Relaxed structures: amorphous SiO2/HfO2 with an oxide layer of 75% Ge and 25% W

Each slab has the added oxide between SiO2 below and HfO2 above. Learned potentials melted, quenched and relaxed it. DFT then relaxed only its middle, for up to 12 steps.

A slab (Ge6Hf24O114Si24W2), relaxed in r2SCAN:
170
Lattice="10.5 0 0 0 10.5 0 0 0 30" pbc="T T F"
O 3.003 5.303 5.462
O 2.218 7.992 5.495
O 0.328 6.162 5.695
O 0.389 10.054 5.732
O 3.007 0.001 6.024
O 3.948 2.685 6.015
Si 1.937 6.441 6
O 8.006 0.011 6.153
O 5.602 4.932 6.242
O 9.13 8.247 6.221
Si 4.059 4.326 6.308
Si 1.809 9.397 6.257
O 8.254 5.712 6.459
Si 9.46 9.825 6.516
Si 9.542 6.713 6.573
Si 3.913 1.186 6.734
O 5.473 0.71 6.89
Si 6.841 5.403 7.239
Si 6.946 0.243 7.396
O 2.064 6.485 7.625
O 3.537 4.511 7.788
O 1.465 8.93 7.82
O 9.767 10.467 8.006
O 6.519 6.773 8.062
O 10.076 6.903 8.099
O 3.166 1.264 8.18
O 7.665 1.368 8.347
O 7.048 4.171 8.294
O 6.835 9.361 8.266
Si 1.074 7.456 8.46
Si 9.141 1.09 9.022
Si 6.793 7.977 9.121
O 10.055 2.446 9.258
Si 3.492 4.563 9.392
Si 3.023 1.052 9.774
O 2.296 3.584 9.848
Si 6.574 3.921 9.844
O 5.001 4.239 9.917
O 3.333 6.083 9.994
O 3.48 9.995 9.951
O 1.004 7.232 10.063
O 8.014 7.532 10.068
O 5.525 8.213 10.11
O 1.54 1.349 10.294
Si 0.749 2.896 10.344
O 9.188 0.328 10.47
O 6.65 2.435 10.589
O 0.272 4.512 10.648
O 4.089 1.866 10.716
O 7.504 4.947 10.724
Si 4.566 9.262 10.874
Si 0.555 6.018 11.105
Si 8.091 6.385 11.217
Si 5.496 1.615 11.44
Si 3.301 6.646 11.51
O 5.507 10.454 11.58
Si 9.924 0.754 11.839
O 10.429 2.301 11.842
O 9.614 6.433 11.769
O 3.624 8.236 11.768
O 1.86 6.135 12.137
O 4.507 5.881 12.281
O 0.661 10.236 12.401
O 7.11 6.796 12.45
O 8.706 0.451 12.931
O 5.581 2.303 12.958
Si 5.777 6.263 13.167
O 7.964 3.23 13.45
O 2.544 2.586 13.614
O 0.301 4.357 13.824
Si 6.402 3.3 13.924
O 6.099 4.885 13.971
Ge 0.864 9.609 13.979
Ge 9.473 3.271 14.245
O 5.336 7.49 14.161
O 1.227 7.935 14.289
Si 8.995 0.442 14.513
W 1.956 3.869 14.542
O 10.072 1.678 14.668
O 3.401 4.904 14.809
O 9.906 9.682 14.95
O 2.08 10.444 15.1
O 7.709 0.549 15.447
O 6.172 2.905 15.53
Ge 5.701 7.71 15.829
O 9.157 3.705 15.94
Ge 0.649 7.451 15.9
O 4.558 0.136 15.998
O 1.474 3.111 16.147
O 1.455 5.927 16.053
O 7.274 8.243 16.191
O 9.518 7.31 16.301
O 5.425 6.079 16.454
O 4.039 8.163 16.484
Hf 6.275 1.004 16.639
Hf 3.367 5.943 16.642
W 2.981 9.863 16.572
O 1.636 8.579 16.935
Ge 10.413 3.235 17.073
Hf 6.284 4.323 17.157
O 4.115 4.172 17.372
O 7.851 5.437 17.378
Ge 8.171 7.173 17.462
O 10.128 1.79 17.975
O 2.823 0.276 18.107
O 6.607 2.444 18.096
O 0.077 4.529 18.182
O 6.208 10.306 18.164
O 6.734 7.565 18.548
O 2.89 6.169 18.579
O 9.385 7.017 18.941
O 5.96 4.672 19.204
Hf 3.689 4.28 19.326
O 9.432 9.96 19.302
O 2.179 3.031 19.381
Hf 9.649 1.319 19.831
Hf 9.712 5.099 19.793
O 8.659 3.235 19.995
Hf 6.119 9.634 19.964
Hf 2.823 1.333 20.074
Hf 6.633 2.694 20.145
O 4.643 8.145 20.073
O 4.578 2.677 20.163
Hf 6.2 6.579 20.158
Hf 2.73 7.331 20.24
O 1.186 8.466 20.317
Hf 9.639 8.395 20.375
O 7.558 0.857 20.49
O 0.95 0.795 20.646
O 4.479 0.222 20.678
O 0.912 5.688 20.666
O 4.257 5.711 20.72
O 7.913 5.677 20.716
O 7.597 8.488 20.735
O 2.661 1.778 22.301
O 6.158 1.779 22.298
O 9.659 1.78 22.298
O 2.661 7.026 22.285
O 6.164 7.029 22.284
O 9.668 7.026 22.282
O 2.664 4.496 22.484
O 6.162 4.499 22.477
O 9.663 4.498 22.482
O 2.662 9.751 22.489
O 6.161 9.753 22.493
O 9.664 9.752 22.486
Hf 0.912 0.367 22.78
Hf 4.412 0.368 22.785
Hf 7.913 0.368 22.782
Hf 0.914 5.613 22.765
Hf 4.413 5.615 22.764
Hf 7.913 5.617 22.763
Hf 2.663 3.031 23.883
Hf 6.162 3.034 23.878
Hf 9.661 3.032 23.881
Hf 2.662 8.275 23.873
Hf 6.163 8.277 23.874
Hf 9.664 8.275 23.87
O 0.912 6.978 24.241
O 4.416 6.983 24.236
O 7.915 6.984 24.236
O 0.908 1.733 24.255
O 4.414 1.736 24.258
O 7.91 1.738 24.254
O 0.913 4.176 24.298
O 4.414 4.18 24.299
O 7.91 4.182 24.297
O 0.912 9.42 24.302
O 4.409 9.423 24.308
O 7.915 9.424 24.303

A slab (Ge6Hf24O114Si24W2), relaxed in r2SCAN:
170
Lattice="10.5 0 0 0 10.5 0 0 0 29" pbc="T T F"
O 5.545 3.432 5.04
O 0.218 3.483 5.035
O 7.656 1.917 5.109
O 2.867 2.865 5.074
O 0.972 0.906 5.172
O 0.403 8.743 5.229
O 8.999 10.304 5.229
O 10.279 6.094 5.346
O 8.203 4.44 5.445
Si 1.363 2.436 5.562
Si 7.058 3.302 5.657
Si 9.795 4.607 5.796
O 2.228 7.192 5.758
Si 0.024 10.211 5.75
Si 4.264 2.882 5.92
Si 7.805 0.562 5.974
Si 0.621 7.326 5.969
O 6.435 10.212 5.97
O 4.045 9.175 6.219
O 4.459 1.349 6.448
Si 3.308 7.849 6.767
Si 5.028 10.358 6.752
O 4.31 6.599 7.057
O 1.403 2.57 7.184
O 6.815 3.069 7.228
O 4.238 3.925 7.177
O 10.083 4.404 7.407
O 0.079 10.281 7.388
O 8.265 0.832 7.519
O 2.075 5.135 7.589
O 0.199 7.421 7.553
Si 3.682 5.298 7.811
Si 1.043 3.939 7.984
O 2.537 8.238 8.156
O 5.268 10.115 8.331
Si 9.358 0.05 8.44
Si 6.97 3.423 8.776
Si 1.161 7.698 8.834
O 8.749 9.16 8.956
O 8.45 3.031 9.233
O 6.83 4.992 9.157
O 4.01 5.656 9.363
O 5.781 2.631 9.532
O 0.626 3.408 9.479
O 9.941 0.974 9.62
O 1.296 6.327 9.727
Si 9.806 2.556 9.949
Si 5.323 9.753 9.914
O 0.742 8.775 9.971
O 4.514 8.351 10.054
O 8.043 6.988 10.253
Si 8.152 8.595 10.35
Si 4.393 6.793 10.493
O 6.779 9.403 10.533
Si 7.124 5.707 10.589
O 4.847 0.561 10.791
Si 5.371 2.104 11.007
O 5.742 6.277 11.202
Si 1.721 6.164 11.295
O 9.474 2.685 11.523
Si 0.268 8.652 11.537
O 3.191 6.785 11.566
O 9.169 8.877 11.574
O 4.21 3.069 11.655
O 1.862 4.592 11.666
O 7.767 4.672 11.661
O 6.749 2.223 11.881
O 1.955 1.971 12.143
O 0.685 7.155 12.088
Si 8.062 3.15 12.198
Si 2.746 3.383 12.32
O 0.928 9.83 12.379
Ge 1.619 0.654 13.211
O 8.365 2.994 13.768
O 2.9 3.814 13.892
O 3.03 10.444 14.006
O 0.689 1.298 14.521
O 0.153 4.483 14.47
O 6.708 8.189 14.551
Ge 9.057 3.95 15.039
Ge 1.786 4.33 15.136
O 7.624 4.916 15.341
O 1.445 8.517 15.476
Ge 2.814 9.601 15.514
O 2.168 5.894 15.852
O 4.361 8.929 15.935
O 5.364 6.27 16.019
W 6.04 8.011 16.09
O 9.753 6.673 16.153
Ge 0.924 7.066 16.305
O 9.567 0.201 16.403
Hf 0.744 1.576 16.436
O 9.558 3.01 16.455
O 2.023 3.174 16.454
Ge 6.328 4.83 16.541
O 5.197 3.506 16.58
O 2.394 0.263 16.806
O 6.982 9.793 16.759
O 7.391 7.353 17.129
W 8.389 10.32 17.664
O 7.522 4.73 17.949
O 7.794 1.571 18.119
Hf 9.06 6.741 18.1
O 0.779 7.103 18.113
Hf 3.996 3.314 18.204
O 5.065 1.392 18.284
O 9.294 8.825 18.309
O 10.411 1.577 18.356
O 5.071 5.236 18.404
O 5.176 8.381 18.369
O 2.709 8.533 18.387
O 10.019 4.949 18.481
Hf 9.083 3.191 18.567
Hf 3.67 10.357 18.686
O 2.637 4.831 18.808
O 2.667 1.861 18.893
Hf 3.685 6.773 18.881
O 7.467 10.147 19.553
O 7.552 6.764 19.73
Hf 6.379 1.481 19.767
Hf 6.456 4.994 19.842
Hf 1.057 8.5 19.793
Hf 0.971 5.262 19.858
Hf 6.422 8.44 19.905
Hf 1.05 1.336 19.978
O 7.63 3.246 20.042
O 5.033 3.279 20.136
O 2.305 10.196 20.125
O 0.043 3.275 20.289
O 2.293 6.88 20.316
O 10.211 6.872 20.317
O 5.029 10.282 20.326
O 5.034 6.778 20.403
O 10.35 10.221 20.366
O 0.948 1.531 21.985
O 6.197 1.53 21.983
O 0.949 5.032 21.986
O 6.199 5.032 21.985
O 0.949 8.53 21.984
O 6.199 8.53 21.985
O 3.67 1.529 22.179
O 8.92 1.528 22.178
O 3.67 5.027 22.18
O 8.921 5.028 22.18
O 3.671 8.526 22.18
O 8.92 8.528 22.18
Hf 4.784 3.277 22.468
Hf 10.036 3.277 22.468
Hf 4.785 6.778 22.469
Hf 10.035 6.779 22.468
Hf 4.784 10.278 22.467
Hf 10.034 10.278 22.467
Hf 2.198 1.526 23.568
Hf 7.447 1.526 23.568
Hf 2.198 5.026 23.571
Hf 7.449 5.026 23.57
Hf 2.199 8.525 23.57
Hf 7.448 8.526 23.569
O 0.902 3.28 23.942
O 6.153 3.28 23.94
O 0.902 6.782 23.944
O 6.152 6.78 23.944
O 0.903 10.28 23.942
O 6.152 10.281 23.941
O 3.344 3.276 23.994
O 8.594 3.276 23.993
O 3.343 6.774 23.993
O 8.593 6.776 23.992
O 3.344 10.276 23.991
O 8.594 10.276 23.991

A slab (Ge6Hf24O114Si24W2), relaxed in r2SCAN:
170
Lattice="10.5 0 0 0 10.5 0 0 0 29" pbc="T T F"
O 1.528 5.65 5.003
O 10.086 7.745 5.102
O 4.692 8.739 5.144
O 2.357 2.89 5.204
O 7.409 8.107 5.191
O 2.846 0.21 5.252
O 0.362 1.265 5.278
O 3.949 4.829 5.628
O 2.122 8.178 5.623
Si 0.961 7.053 5.684
O 8.904 10.155 5.672
Si 1.901 1.433 5.766
Si 2.369 4.428 5.758
Si 8.849 8.543 5.823
O 8.444 2.309 5.904
O 6.804 4.389 5.916
Si 3.306 9.261 5.85
Si 5.981 8.136 5.954
Si 9.491 1.085 6.123
Si 5.364 5.053 6.397
O 5.612 6.641 6.437
Si 8.04 3.655 6.727
O 9.398 4.539 6.979
O 1.598 4.3 7.213
O 0.579 6.617 7.201
O 6.166 9.104 7.262
O 1.927 1.31 7.399
O 8.875 8.168 7.397
O 3.611 9.394 7.45
O 9.86 1.13 7.711
Si 0.256 5.11 7.717
O 5.057 4.369 7.828
O 7.438 3.297 8.204
Si 4.966 9.235 8.341
Si 0.757 1.27 8.515
Si 6.042 3.726 8.931
Si 8.633 8.14 8.978
O 5.176 0.059 9.189
O 0.2 5.137 9.298
O 7.851 6.759 9.273
O 0.88 10.365 9.295
O 4.711 7.982 9.358
O 1.115 2.393 9.629
O 5.258 2.555 9.69
O 2.102 8.114 9.736
O 10.024 8.175 9.75
O 7.729 9.319 9.652
O 6.357 4.792 10.077
Si 0.829 9.018 10.16
Si 5.391 1.125 10.366
Si 3.485 7.583 10.368
Si 7.51 5.8 10.513
O 3.51 5.996 10.672
Si 10.395 5.178 10.88
O 6.905 0.904 10.955
O 8.807 5.026 11.019
Si 7.305 9.832 11.116
Si 1.556 2.776 11.168
O 3.03 3.498 11.341
O 4.255 0.841 11.51
O 0.479 3.88 11.617
O 0.557 6.504 11.552
O 0.745 9.462 11.722
O 6.95 6.563 11.817
O 3.542 8.319 11.816
O 5.902 9.213 11.802
Si 3.523 4.956 11.938
O 1.342 1.499 12.125
O 8.184 9.339 12.384
Ge 4.082 9.865 12.439
O 4.981 5.092 12.677
Si 1.07 0.079 12.857
O 2.501 5.334 13.116
Si 6.342 5.836 13.133
Ge 1.123 6.384 13.227
Ge 6.709 8.961 13.494
O 2.572 10.179 13.468
O 7.277 4.765 13.907
O 10.383 0.186 13.975
O 10.246 5.684 13.988
O 4.901 9.437 13.987
O 6.4 7.24 14.102
O 1.635 7.756 14.168
O 5.7 2.606 14.318
O 8.329 2.044 14.811
O 7.475 9.822 14.821
Ge 8.918 0.369 14.964
Hf 3.235 8.537 15.082
W 6.971 3.314 15.183
O 3.962 6.624 15.254
Hf 10.029 5.767 15.922
O 8.541 7.119 15.938
O 6.008 4.991 16.107
O 1.509 5.192 16.173
O 2.2 9.903 16.223
Hf 6.666 6.947 16.299
O 8.84 4.312 16.439
Ge 2.935 6.033 16.529
O 9.225 0.031 16.638
O 5.155 8.532 16.551
O 6.488 2.763 16.869
O 2.492 7.732 16.985
O 3.889 5.478 17.964
O 7.196 8.247 17.983
W 1.895 9.511 17.963
O 1.095 0.635 18.05
Hf 5.676 4.219 18.102
O 7.086 5.788 18.149
O 10.229 6.04 18.079
Ge 5.431 9.285 18.123
O 6.676 0.106 18.218
O 0.148 8.76 18.241
Hf 8.697 9.61 18.302
O 3.769 10.15 18.372
Hf 8.893 4.468 18.49
O 9.988 2.971 18.814
O 4.959 2.541 19.036
O 7.287 3.437 19.251
O 2.172 8.094 19.401
O 5.203 8.054 19.45
Hf 6.862 1.53 19.684
Hf 0.209 7.095 19.675
O 8.784 0.529 19.845
Hf 3.572 1.301 19.777
Hf 0.502 1.659 19.754
O 2.135 2.668 19.811
Hf 3.576 6.613 19.754
Hf 7.143 7.004 19.765
O 8.853 8.166 19.893
O 5.376 5.546 20.173
O 8.829 5.625 20.227
O 1.814 5.741 20.227
O 1.902 0.094 20.285
O 5.352 0.365 20.357
O 0.109 1.485 21.86
O 3.61 1.484 21.862
O 7.112 1.487 21.861
O 0.112 6.733 21.86
O 3.611 6.734 21.857
O 7.11 6.736 21.859
O 0.115 4.208 22.056
O 3.613 4.207 22.057
O 7.113 4.209 22.055
O 0.117 9.459 22.058
O 3.613 9.457 22.057
O 7.113 9.459 22.056
Hf 1.866 0.073 22.347
Hf 5.363 0.073 22.346
Hf 8.865 0.072 22.344
Hf 1.864 5.322 22.344
Hf 5.363 5.323 22.343
Hf 8.864 5.323 22.342
Hf 0.113 2.736 23.445
Hf 3.613 2.737 23.446
Hf 7.114 2.737 23.445
Hf 0.114 7.986 23.444
Hf 3.613 7.985 23.444
Hf 7.112 7.987 23.444
O 1.861 1.444 23.817
O 5.363 1.444 23.817
O 8.864 1.44 23.817
O 1.865 6.694 23.814
O 5.362 6.693 23.814
O 8.862 6.691 23.814
O 1.864 3.885 23.874
O 5.364 3.885 23.871
O 8.864 3.882 23.867
O 1.864 9.134 23.876
O 5.363 9.134 23.872
O 8.864 9.131 23.867

A slab (Ge6Hf24O114Si24W2), relaxed in r2SCAN:
170
Lattice="10.5 0 0 0 10.5 0 0 0 30" pbc="T T F"
O 2.196 9.582 5.417
O 3.457 1.497 5.556
O 4.907 9.695 5.576
O 2.229 6.995 5.702
O 3.56 4.339 5.799
O 10.252 8.343 5.933
Si 3.481 10.419 5.987
Si 1.383 8.343 6.136
O 7.583 8.795 6.187
Si 3.714 2.834 6.486
Si 2.72 5.62 6.466
O 10.402 2.577 6.697
Si 6.082 9.27 6.652
O 9.355 0.16 6.772
O 1.267 4.969 6.787
Si 9.071 9.065 6.843
O 5.261 2.635 7.006
O 6.335 0.138 7.467
Si 0.986 3.529 7.461
O 5.471 8.047 7.516
Si 9.438 1.567 7.553
O 2.467 2.821 7.583
O 3.37 10.364 7.628
O 7.912 2.169 7.706
O 3.667 6.087 7.712
O 1.453 8.596 7.742
Si 6.341 1.71 7.823
O 9.073 8.654 8.432
Si 4.519 7.212 8.525
Si 2.511 9.425 8.646
O 0.241 3.894 8.834
O 10.253 1.353 8.947
O 9.43 6.233 9.172
O 3.45 8.221 9.236
O 5.856 1.932 9.343
O 5.388 6.56 9.722
Si 9.118 7.689 9.736
Si 9.837 4.801 9.786
O 1.976 10.448 9.762
O 8.343 4.264 10.131
O 7.635 7.847 10.32
Si 9.654 1.081 10.497
O 8.182 1.697 10.495
Si 6.594 1.815 10.759
Si 6.354 7.087 10.917
O 10.151 7.78 11.002
O 0.261 4.836 11.115
Ge 1.947 0.837 11.272
O 0.404 1.678 11.336
O 5.964 0.491 11.429
O 9.334 10.25 11.422
O 6.45 3.182 11.617
Si 7.592 4.338 11.579
O 5.615 8.316 11.71
O 2.867 2.235 11.822
O 6.881 5.8 11.76
O 2.204 10.009 12.344
Si 5.913 9.734 12.428
O 8.811 3.989 12.609
Si 10.482 7.501 12.571
Si 10.35 4.55 12.659
O 1.615 7.487 12.697
O 10.163 6.06 13.244
Ge 8.944 10.109 13.169
Si 2.484 2.85 13.314
O 7.246 9.701 13.309
O 1.008 3.597 13.35
O 4.541 10.018 13.374
W 2.878 8.574 13.457
O 9.836 8.651 13.51
O 4.106 7.407 13.641
O 3.606 3.907 13.816
O 5.317 1.924 13.986
O 9.242 1.005 14.194
O 2.761 1.502 14.29
O 6.173 4.417 14.358
Si 4.253 0.807 14.451
Si 4.951 3.412 14.611
O 8.585 3.646 15.142
O 7.886 6.232 15.125
O 2.326 8.982 15.068
Si 7.384 4.719 15.417
Ge 8.823 2.001 15.63
O 4.644 0.083 15.823
O 7.9 9.119 15.978
O 10.46 9.278 16.143
O 4.703 3.081 16.176
O 7.238 1.414 16.363
Ge 7.871 7.394 16.432
O 6.832 4.462 16.913
O 9.881 2.009 16.973
W 1.43 9.077 16.986
O 2.509 0.037 17.2
O 6.344 7.178 17.222
O 2.218 7.495 17.228
Ge 7.513 10.334 17.161
O 9.216 7.004 17.44
Ge 4.314 10.349 17.543
Hf 5.831 3.043 17.829
O 6.023 9.817 17.923
O 8.489 0.282 18.546
O 4.398 1.321 18.523
O 0.795 8.934 18.831
O 4.268 3.753 18.915
O 4.011 9.088 18.898
Hf 9.68 2.113 19.029
O 7.72 3.076 18.98
O 0.891 3.525 18.99
Hf 5.884 7.655 19.049
O 0.956 1.07 19.073
O 4.235 6.48 19.111
O 0.846 6.34 19.188
Hf 2.58 2.318 19.343
Hf 9.621 7.431 19.319
O 7.803 8.373 19.329
Hf 2.52 7.391 19.444
O 6.387 5.881 20.076
O 9.272 5.83 20.427
Hf 7.739 4.417 20.541
Hf 0.767 4.817 20.523
Hf 4.44 4.947 20.53
Hf 7.888 10.066 20.508
O 6.255 0.715 20.589
Hf 0.863 10.198 20.569
Hf 4.549 10.29 20.635
O 2.764 0.791 20.694
O 9.54 0.768 20.688
O 9.605 3.396 20.93
O 2.589 5.908 20.862
O 2.581 3.434 20.985
O 2.433 8.712 20.991
O 5.848 8.676 20.959
O 9.741 8.735 20.976
O 5.968 3.577 21.1
O 0.811 9.869 22.646
O 4.308 9.868 22.645
O 7.81 9.868 22.648
O 0.811 4.621 22.664
O 4.311 4.619 22.665
O 7.813 4.621 22.664
O 0.812 7.342 22.847
O 4.313 7.343 22.848
O 7.812 7.342 22.847
O 0.813 2.098 22.855
O 4.316 2.095 22.854
O 7.815 2.097 22.856
Hf 2.562 8.46 23.13
Hf 6.063 8.459 23.13
Hf 9.563 8.458 23.13
Hf 2.564 3.211 23.15
Hf 6.064 3.211 23.151
Hf 9.563 3.213 23.15
Hf 0.813 0.623 24.233
Hf 4.314 0.621 24.233
Hf 7.814 0.623 24.235
Hf 0.812 5.879 24.243
Hf 4.312 5.88 24.244
Hf 7.812 5.879 24.245
O 2.56 4.587 24.619
O 6.062 4.588 24.619
O 9.561 4.587 24.619
O 2.564 9.834 24.599
O 6.061 9.834 24.597
O 9.565 9.832 24.598
O 2.564 1.773 24.67
O 6.066 1.772 24.672
O 9.564 1.771 24.672
O 2.561 7.029 24.663
O 6.062 7.029 24.666
O 9.562 7.028 24.665

A slab (Ge6Hf24O114Si24W2), relaxed in r2SCAN:
170
Lattice="10.5 0 0 0 10.5 0 0 0 30" pbc="T T F"
O 2.8 1.732 5.427
O 3.78 4.45 5.521
O 2.109 9.531 5.66
O 5.702 6.305 5.776
O 2.849 6.98 5.852
Si 3.501 2.99 6.21
Si 4.111 5.93 6.171
O 8.087 7.658 6.246
Si 2.239 0.499 6.358
Si 1.842 8.138 6.501
O 8.111 5.045 6.648
Si 7.133 6.383 6.648
O 0.204 7.961 6.558
O 4.866 2.257 6.7
O 0.777 1.049 6.785
O 9.102 10.183 6.763
Si 9.228 8.556 7.015
O 8.94 2.442 7.073
Si 9.775 1.052 7.372
O 2.535 3.349 7.474
O 3.264 0.193 7.639
Si 8.142 3.76 7.673
O 4.159 5.885 7.795
O 6.579 3.515 7.951
O 2.259 8.384 8.07
Si 5.511 2.351 8.174
O 6.653 6.576 8.19
O 4.837 8.443 8.204
Si 3.508 9.333 8.533
Si 5.133 6.892 8.638
O 8.918 8.432 8.606
O 6.283 1.079 8.82
O 9.939 0.973 8.992
Si 2.794 3.078 9.043
O 4.367 2.756 9.243
O 8.663 4.085 9.184
O 1.874 1.88 9.55
O 2.575 4.502 9.84
Si 9.107 7.585 10.015
O 9.769 6.071 10.061
O 4.45 6.547 10.111
O 3.547 9.719 10.075
Si 0.385 1.71 10.161
Si 6.706 1.06 10.398
Si 9.473 4.508 10.452
O 0.007 3.244 10.617
Si 3.108 5.768 10.726
O 7.619 7.643 10.704
O 7.546 10.224 10.68
O 7.479 2.342 10.982
O 1.864 6.799 10.993
O 10.177 8.322 10.989
O 5.321 1.001 11.208
Si 4.389 10.206 11.373
O 0.616 0.767 11.48
Si 7.084 8.925 11.549
O 5.776 4.198 11.781
O 8.546 4.511 11.765
O 5.455 9.008 11.755
Si 0.846 7.66 11.916
Si 7.254 3.579 12.022
O 3.373 5.261 12.243
O 3.244 0.33 12.307
Si 1.667 0.061 12.505
O 1.611 8.954 12.485
O 7.912 8.936 12.929
Ge 4.651 4.499 13.097
O 7.05 6.063 13.155
O 0.243 6.876 13.251
O 7.182 3.23 13.604
O 8.677 1.066 13.669
O 4.131 2.968 13.806
O 1.414 0.593 14.035
Ge 8.707 9.874 14.136
O 4.969 5.498 14.527
O 6.011 8.106 14.508
O 10.19 9.069 14.527
Ge 7.575 1.968 14.703
Si 10.207 7.443 14.702
W 6.882 6.443 14.797
O 3.997 9.872 14.783
O 8.636 7.054 15.057
Ge 2.506 0.094 15.295
O 5.967 1.388 15.299
Ge 4.531 2.451 15.42
O 2.154 4.849 15.599
O 7.903 10.081 15.636
Ge 4.809 8.567 15.688
O 7.212 4.862 15.782
O 0.584 7.07 16.02
O 3.384 7.597 16.028
O 3.077 1.606 16.085
O 8.242 2.484 16.245
O 9.681 4.598 16.197
Hf 3.994 5.518 16.495
O 5.707 6.813 16.59
O 4.636 3.626 16.663
O 1.805 9.944 16.75
Si 8.219 4.064 16.771
W 0.863 4.965 16.892
O 5.477 9.266 17.193
Hf 6.985 0.096 17.268
Hf 1.936 8.031 17.508
O 1.15 3.339 17.562
O 2.319 5.997 17.726
O 6.344 1.719 18.087
Hf 2.108 1.638 18.177
O 7.893 4.268 18.321
O 0.016 5.727 18.416
O 4.59 5.616 18.512
Hf 5.478 7.435 18.621
O 7.903 9.678 18.651
O 3.709 0.551 18.758
O 0.539 0.808 18.826
O 3.511 8.269 18.854
O 0.884 8.313 19.185
O 7.29 6.954 19.302
O 3.203 3.055 19.375
Hf 5.063 2.027 19.451
Hf 7.251 5.084 20.091
Hf 0.185 6.555 20.18
O 5.648 8.717 20.214
O 5.684 3.671 20.274
Hf 3.824 4.837 20.279
Hf 3.867 9.726 20.305
Hf 0.187 9.966 20.286
Hf 7.682 9.006 20.491
O 2.069 5.863 20.744
O 9.464 8.171 20.651
O 8.929 0.228 20.845
O 5.333 0.646 20.818
O 9.052 5.562 20.83
O 5.431 6.016 20.836
O 2.058 0.069 20.854
O 0.283 4.475 22.459
O 3.784 4.474 22.456
O 7.284 4.473 22.458
O 0.282 9.725 22.456
O 3.784 9.722 22.456
O 7.283 9.723 22.457
O 0.285 7.002 22.65
O 3.784 1.75 22.652
O 0.283 1.751 22.653
O 7.284 1.751 22.654
O 3.784 7.001 22.654
O 7.285 7 22.653
Hf 2.033 0.638 22.938
Hf 5.534 0.637 22.941
Hf 9.032 0.639 22.941
Hf 2.033 5.888 22.941
Hf 5.534 5.888 22.941
Hf 9.034 5.888 22.941
Hf 0.284 3.224 24.041
Hf 3.784 3.224 24.039
Hf 7.284 3.225 24.041
Hf 0.284 8.473 24.039
Hf 3.784 8.474 24.041
Hf 7.285 8.473 24.04
O 2.037 4.518 24.413
O 5.53 4.519 24.414
O 9.03 4.52 24.416
O 2.032 9.768 24.412
O 5.533 9.768 24.414
O 9.032 9.768 24.413
O 2.033 2.077 24.464
O 5.534 2.078 24.465
O 9.034 2.079 24.466
O 2.033 7.328 24.466
O 5.534 7.328 24.465
O 9.036 7.327 24.466
